Relaxed crystal structures

Zr3Ti4N8 (R-3m), relaxed in r2SCAN:
{"group": "R-3m", "cell": {"a": 6.135, "c": 15.311}, "sites": [["Zr", "9e", 0.5, 0, 0], ["Ti", "3b", 0, 0, 0.5], ["Ti", "9d", 0.5, 0, 0.5], ["N", "6c", 0, 0, 0.2443], ["N", "18h", 0.1711, 0.8289, 0.0911]]}

Ti3N4 (P63/m), relaxed in r2SCAN:
{"group": "P6_3/m", "cell": {"a": 8.034, "c": 2.973}, "sites": [["Ti", "6h", 0.4511, 0.1395, 0.25], ["N", "2c", "1/3", "2/3", 0.25], ["N", "6h", 0.3736, 0.3343, 0.25]]}

Zr4Ti5N10 (P-1), relaxed in r2SCAN:
{"group": "P-1", "cell": {"a": 5.354, "b": 6.204, "c": 6.934, "alpha": 76.52, "beta": 82.66, "gamma": 106.67}, "sites": [["Zr", "2i", 0.3993, 0.8067, 0.1899], ["Zr", "2i", 0.804, 0.6097, 0.3861], ["Ti", "1c", 0, 0.5, 0], ["Ti", "2i", 0.3704, 0.2913, 0.1945], ["Ti", "2i", 0.2015, 0.8981, 0.6168], ["N", "2i", 0.6909, 0.1633, 0.1108], ["N", "2i", 0.1032, 0.9585, 0.3137], ["N", "2i", 0.3127, 0.3672, 0.9045], ["N", "2i", 0.5022, 0.7586, 0.5042], ["N", "2i", 0.9033, 0.5594, 0.7038]]}

Zr4Ti5N10 (C2/m), no spin, relaxed in r2SCAN:
{"group": "C2/m", "cell": {"a": 5.347, "b": 15.373, "c": 5.393, "beta": 109.04}, "sites": [["Zr", "4g", 0, 0.1935, 0], ["Zr", "4g", 0, 0.4035, 0], ["Ti", "2d", 0, 0.5, 0.5], ["Ti", "4h", 0, 0.2973, 0.5], ["Ti", "4h", 0, 0.0938, 0.5], ["N", "4i", 0.7517, 0, 0.2725], ["N", "8j", 0.2635, 0.102, 0.2751], ["N", "8j", 0.7527, 0.1997, 0.2624]]}

Zr5Ti4N10 (P-1), relaxed in r2SCAN:
{"group": "P-1", "cell": {"a": 5.41, "b": 6.249, "c": 6.996, "alpha": 76.59, "beta": 82.67, "gamma": 106.56}, "sites": [["Zr", "2i", 0.4014, 0.8077, 0.1916], ["Zr", "2i", 0.8034, 0.6117, 0.3906], ["Zr", "1c", 0, 0.5, 0], ["Ti", "2i", 0.3726, 0.2882, 0.1985], ["Ti", "2i", 0.2047, 0.9023, 0.6112], ["N", "2i", 0.6821, 0.1562, 0.114], ["N", "2i", 0.103, 0.9582, 0.3151], ["N", "2i", 0.3215, 0.366, 0.9013], ["N", "2i", 0.5019, 0.7586, 0.5047], ["N", "2i", 0.9022, 0.5612, 0.6962]]}

Zr5Ti4N10 (Cmc21), relaxed in r2SCAN:
{"group": "Cmc2_1", "cell": {"a": 15.489, "b": 5.378, "c": 10.48}, "sites": [["Zr", "8b", 0.196, 0.3353, 0.1287], ["Zr", "8b", 0.4034, 0.3319, 0.127], ["Zr", "4a", 0, 0.3395, 0.3557], ["Ti", "8b", 0.2046, 0.3168, 0.3916], ["Ti", "8b", 0.4007, 0.3336, 0.3965], ["N", "4a", 0, 0.9898, -0.0042], ["N", "8b", 0.1996, 0.0026, 0.0046], ["N", "8b", 0.3961, 0.0086, -0.0073], ["N", "4a", 0, 0.7, 0.2687], ["N", "8b", 0.1999, 0.6638, 0.2661], ["N", "8b", 0.3901, 0.6465, 0.2697]]}
